Relaxed crystal structures

Ca3Ni4Si4 (I-43m), relaxed in r2SCAN:
{"group": "I-43m", "cell": {"a": 7.15}, "sites": [["Ca", "6b", 0, 0.5, 0.5], ["Ni", "8c", 0.1335, 0.1335, 0.1335], ["Si", "8c", 0.3134, 0.3134, 0.3134]]}

Ca3Os4Ge4 (I-43m), relaxed in r2SCAN:
{"group": "I-43m", "cell": {"a": 7.597}, "sites": [["Ca", "6b", 0, 0.5, 0.5], ["Os", "8c", 0.1283, 0.1283, 0.1283], ["Ge", "8c", 0.31, 0.31, 0.31]]}

Ca3Os4Si4 (I-43m), relaxed in r2SCAN:
{"group": "I-43m", "cell": {"a": 7.441}, "sites": [["Ca", "6b", 0, 0.5, 0.5], ["Os", "8c", 0.1357, 0.1357, 0.1357], ["Si", "8c", 0.3175, 0.3175, 0.3175]]}

Ca3Ru4Ga4 (I-43m), relaxed in r2SCAN:
{"group": "I-43m", "cell": {"a": 7.624}, "sites": [["Ca", "6b", 0, 0.5, 0.5], ["Ru", "8c", 0.1218, 0.1218, 0.1218], ["Ga", "8c", 0.3044, 0.3044, 0.3044]]}
